Relaxed surfaces of RbTl3Cl2F2 (R-3m)

Miller indices refer to the conventional cell with roughly a = 4.2 Å, c = 41.2 Å. A slab's termination, or an adsorbate's site, needn't be the most stable one. Unless it was free, the lattice is the bulk crystal's, which may come from another functional.

A (01-18) slab (8 Cl, 8 F, 4 Rb and 12 Tl atoms), relaxed in r2SCAN+rVV10 with the first 16 atoms held:
32
Lattice="4.106 0 0 0 17.137 0 0 0 25.4184" pbc="T T F"
Tl 2.053 7.172 10.912
F 0 5.293 11.087
Cl 0 9.551 11.069
Rb 2.053 3.364 11.228
Tl 2.053 11.932 11.228
F 0 1.434 11.369
Cl 0 14.313 11.387
Tl 2.053 16.693 11.544
Tl 0 5.204 13.874
F 2.053 3.326 14.049
Cl 2.053 7.583 14.031
Rb 0 1.396 14.19
Tl 0 9.965 14.19
Cl 2.053 12.346 14.349
F 2.053 16.604 14.331
Tl 0 14.725 14.506
Tl 0 9.229 8.055
Cl 2.053 11.603 8.193
Rb 0 5.351 8.283
Tl 0 14.059 8.304
F 2.053 7.318 8.354
Cl 2.053 16.367 8.439
F 2.053 3.426 8.547
Tl 0 1.596 8.655
Tl 2.053 3.164 16.763
F 0 1.334 16.872
Cl 0 5.529 16.98
Tl 2.053 7.838 17.115
F 0 14.578 17.064
Rb 2.053 16.545 17.136
Cl 0 10.294 17.225
Tl 2.053 12.667 17.363

A (0 1 -1 11) slab (16 Cl, 16 F, 8 Rb and 24 Tl atoms), relaxed in r2SCAN+rVV10 with the first 20 atoms held:
64
Lattice="8.2121 0 0 2.053 19.3328 0 0 0 26.4021" pbc="T T F"
Cl 4.106 15.879 11.637
Cl 8.212 15.879 11.637
Tl 2.053 18.207 12.159
Tl 6.159 18.207 12.159
Cl 2.053 1.203 12.681
Cl 6.159 1.203 12.681
Tl 4.106 3.53 13.201
Tl 8.212 3.53 13.201
F 2.053 5.414 13.316
F 6.159 5.414 13.316
Rb 4.106 7.342 13.472
Rb 8.212 7.342 13.472
F 2.053 9.27 13.628
F 6.159 9.27 13.628
Tl 4.106 11.154 13.743
Tl 8.212 11.154 13.743
Cl 2.053 13.48 14.263
Cl 6.159 13.48 14.263
Tl 4.106 15.809 14.785
Tl 8.212 15.809 14.785
Tl 8.196 8.465 7.987
Rb 4.099 11.625 8.137
F 6.554 10.18 8.249
F 1.636 10.174 8.251
Rb 8.204 12.33 8.292
Tl 4.108 15.647 8.508
F 2.38 13.804 8.617
F 5.821 13.832 8.611
Tl 8.3 16.245 8.724
Cl 1.98 18.466 9.089
Cl 6.232 18.248 9.153
Tl 2.101 1.384 9.545
Tl 6.102 1.454 9.513
Cl 8.252 3.521 9.928
Cl 4.062 3.782 9.877
Tl 2.051 5.88 10.627
Tl 6.142 5.876 10.626
F 8.188 7.906 10.559
F 4.128 7.541 10.814
Rb 2.095 9.644 10.849
Rb 6.109 9.665 10.857
F 4.095 11.581 10.904
F 8.217 11.605 11.046
Tl 2.112 13.416 11.124
Tl 6.098 13.434 11.124
Cl 2.036 18.228 15.34
Cl 6.177 18.159 15.486
Tl 6.247 1.101 15.733
F 8.255 3.005 15.708
F 4.015 3.071 15.676
Tl 2.043 1.18 15.782
Rb 6.134 4.889 16.097
Rb 2.04 4.998 16.107
F 4.164 6.822 16.121
F 8.124 6.784 16.079
Tl 6.164 8.623 16.296
Tl 2.036 8.67 16.262
Cl 4.026 10.856 16.784
Cl 8.284 10.889 16.896
Tl 6.141 13.056 17.371
Tl 2.062 13.203 17.355
Cl 8.109 15.395 17.798
Cl 4.207 15.455 17.817
Tl 6.179 17.407 18.357

A (0001) slab (4 Cl, 4 F, 2 Rb and 6 Tl atoms), relaxed in r2SCAN+rVV10 with the first 8 atoms held:
16
Lattice="4.106 0 0 0 7.1119 0 0 0 30.1744" pbc="T T F"
F 0 0 12.476
F 2.053 3.556 12.476
Tl 2.053 1.185 13.944
Tl 0 4.741 13.944
Cl 0 2.371 16.013
Cl 2.053 5.927 16.013
Tl 0 0 18.084
Tl 2.053 3.556 18.084
Tl 0 6.911 8.068
F 2.053 0.825 9.299
F 0 5.078 9.519
Rb 0 2.463 10.742
Rb 2.053 5.9 11.098
Cl 0 4.72 20.085
Cl 2.053 1.226 20.259
Tl 0 2.541 21.86
